Relaxed structures: C2/m Gd3BiO3(100) on Fd-3m Ge(100)

1 cell of Gd3BiO3(100) on 3 of Ge(100), with [010] along [011]; the film is strained by +1.8% and +1.7% in the plane and −1.5% along its normal. The learned potential PET-MAD placed the film on the substrate, for up to three pairs of terminations. DFT then relaxed up to 6 Å on each side of the interface, with the rest of the substrate held and the rest of the film rigid, and the same atoms of each slab alone.

The interface (8 Bi, 24 Gd, 48 Ge, 6 H and 24 O atoms), relaxed in r2SCAN+rVV10:
110
Lattice="4.0008 0 0 0 12.0024 0 0 0 60.48" pbc="T T F"
H 1.194 2.016 7.717
H 2.812 2.007 7.722
H 1.194 6.016 7.717
H 2.812 6.008 7.722
H 1.194 10.017 7.717
H 2.812 10.009 7.722
Ge 0.005 2.009 8.661
Ge 0.005 6.01 8.661
Ge 0.005 10.011 8.661
Ge 0.003 0.008 10.039
Ge 0.003 4.009 10.039
Ge 0.003 8.01 10.039
Ge 2.004 0.005 11.448
Ge 2.004 4.005 11.448
Ge 2.004 8.006 11.448
Ge 2.001 2.004 12.869
Ge 2.001 6.005 12.869
Ge 2.001 10.006 12.869
Ge 0 2 14.285
Ge 0 6.001 14.285
Ge 0 10.002 14.285
Ge 0 0 15.7
Ge 0 4.001 15.7
Ge 0 8.002 15.7
Ge 2 0 17.114
Ge 2 4.001 17.114
Ge 2 8.002 17.114
Ge 2 2 18.529
Ge 2 6.001 18.529
Ge 2 10.002 18.529
Ge 0 2 19.943
Ge 0 6.001 19.943
Ge 0 10.002 19.943
Ge 0 0 21.358
Ge 0 4.001 21.358
Ge 0 8.002 21.358
Ge 2 0 22.772
Ge 2 4.001 22.772
Ge 2 8.002 22.772
Ge 2 2 24.187
Ge 2 6.001 24.187
Ge 2 10.002 24.187
Ge 0.001 1.972 25.61
Ge 3.994 6.029 25.587
Ge 3.997 9.979 25.624
Ge 3.978 4.033 26.958
Ge 3.985 11.97 27.04
Ge 0.016 7.968 27.088
Ge 1.973 3.916 28.363
Ge 1.974 0.011 28.471
Ge 2.027 8.086 28.561
Ge 1.579 2.03 29.791
Ge 2.155 5.903 29.853
Ge 2.049 10.073 29.992
Bi 0.214 5.398 31.774
O 2.852 0.128 32.007
Gd 2.626 8.212 32.327
Gd 2.857 2.244 32.41
Gd 0.824 11.417 32.559
O 0.608 9.069 32.94
O 0.844 1.662 33.238
O 2.78 3.2 34.549
O 2.641 7.666 34.663
Gd 2.753 5.365 34.954
Gd 0.658 8.808 35.189
Gd 0.789 2.251 35.326
Bi 2.704 11.373 35.375
O 0.742 5.118 35.931
O 0.72 8.824 37.478
Bi 2.716 2.292 38.048
Gd 0.718 11.21 38.081
Gd 0.72 4.925 38.187
O 2.718 5.998 38.535
Gd 2.719 8.359 38.526
O 2.72 10.52 38.917
O 0.718 11.99 40.227
Gd 0.718 2.147 40.612
O 0.72 4.509 40.596
Gd 2.718 5.584 40.95
Bi 0.721 8.22 41.087
Gd 2.717 11.297 41.062
O 2.719 1.689 41.66
O 2.72 5.61 43.186
Gd 2.719 7.997 43.789
Bi 0.716 11.081 43.756
Gd 2.72 1.711 43.896
O 0.718 2.784 44.244
Gd 0.718 5.146 44.234
O 0.72 7.306 44.626
O 2.719 8.777 45.935
O 2.72 1.296 46.304
Gd 2.719 10.936 46.321
Gd 0.718 2.37 46.659
Bi 2.722 5.007 46.795
Gd 0.717 8.083 46.771
O 0.718 10.478 47.369
O 0.72 2.386 48.891
Gd 0.719 4.85 49.433
Bi 2.718 7.857 49.43
Gd 0.717 10.397 49.589
Gd 2.717 1.943 49.935
O 2.717 11.551 50.058
O 2.72 4.122 50.236
O 0.718 5.517 51.606
O 0.718 10.121 51.953
Gd 0.719 7.715 52.061
Gd 2.717 11.25 52.248
Gd 2.718 4.895 52.296
Bi 0.719 1.851 52.704
O 2.721 7.085 52.852

The strained slab of C2/m Gd3BiO3(100) alone (8 Bi, 24 Gd and 24 O atoms), relaxed in r2SCAN+rVV10:
56
Lattice="4.0008 0 0 0 12.0024 0 0 0 34.56" pbc="T T F"
O 2.674 0.198 6.712
Bi 0.674 5.35 7.079
Gd 2.674 2.423 7.333
Gd 2.674 7.875 7.408
Gd 0.673 11.516 7.516
O 0.674 9.071 7.671
O 0.673 1.709 8.043
O 2.674 3.072 9.444
O 2.674 7.666 9.63
Gd 2.674 5.272 9.778
Gd 0.674 8.821 10.058
Gd 0.673 2.306 10.244
Bi 2.674 11.362 10.199
O 0.673 4.823 10.822
O 0.675 8.759 12.336
Bi 2.672 2.228 12.906
Gd 0.674 11.146 12.939
Gd 0.675 4.86 13.046
O 2.673 5.933 13.394
Gd 2.674 8.295 13.384
O 2.675 10.455 13.776
O 0.674 11.926 15.085
Gd 0.674 2.082 15.471
O 0.675 4.445 15.454
Gd 2.674 5.519 15.809
Bi 0.677 8.156 15.945
Gd 2.673 11.232 15.921
O 2.674 1.625 16.519
O 2.675 5.546 18.044
Gd 2.674 7.932 18.647
Bi 0.671 11.017 18.614
Gd 2.675 1.647 18.754
O 0.673 2.72 19.102
Gd 0.673 5.081 19.092
O 0.675 7.242 19.484
O 2.674 8.712 20.793
O 2.676 1.231 21.162
Gd 2.674 10.871 21.179
Gd 0.673 2.306 21.517
Gd 0.672 8.019 21.629
Bi 2.677 4.942 21.653
O 0.674 10.414 22.227
O 0.675 2.322 23.75
Gd 0.674 4.786 24.291
Bi 2.674 7.792 24.288
Gd 0.673 10.332 24.447
Gd 2.672 1.879 24.793
O 2.672 11.486 24.916
O 2.676 4.057 25.095
O 0.673 5.452 26.464
O 0.674 10.057 26.811
Gd 0.675 7.65 26.919
Gd 2.672 11.185 27.106
Gd 2.673 4.83 27.155
Bi 0.675 1.786 27.563
O 2.676 7.021 27.711
